Relaxed crystal structures

Hf2Ta2C3 (R-3m), relaxed in PBEsol:
{"group": "R-3m", "cell": {"a": 3.186, "c": 30.604}, "sites": [["Hf", "6c", 0, 0, 0.2903], ["Ta", "6c", 0, 0, 0.1274], ["C", "3a", 0, 0, 0], ["C", "6c", 0, 0, 0.4228]]}
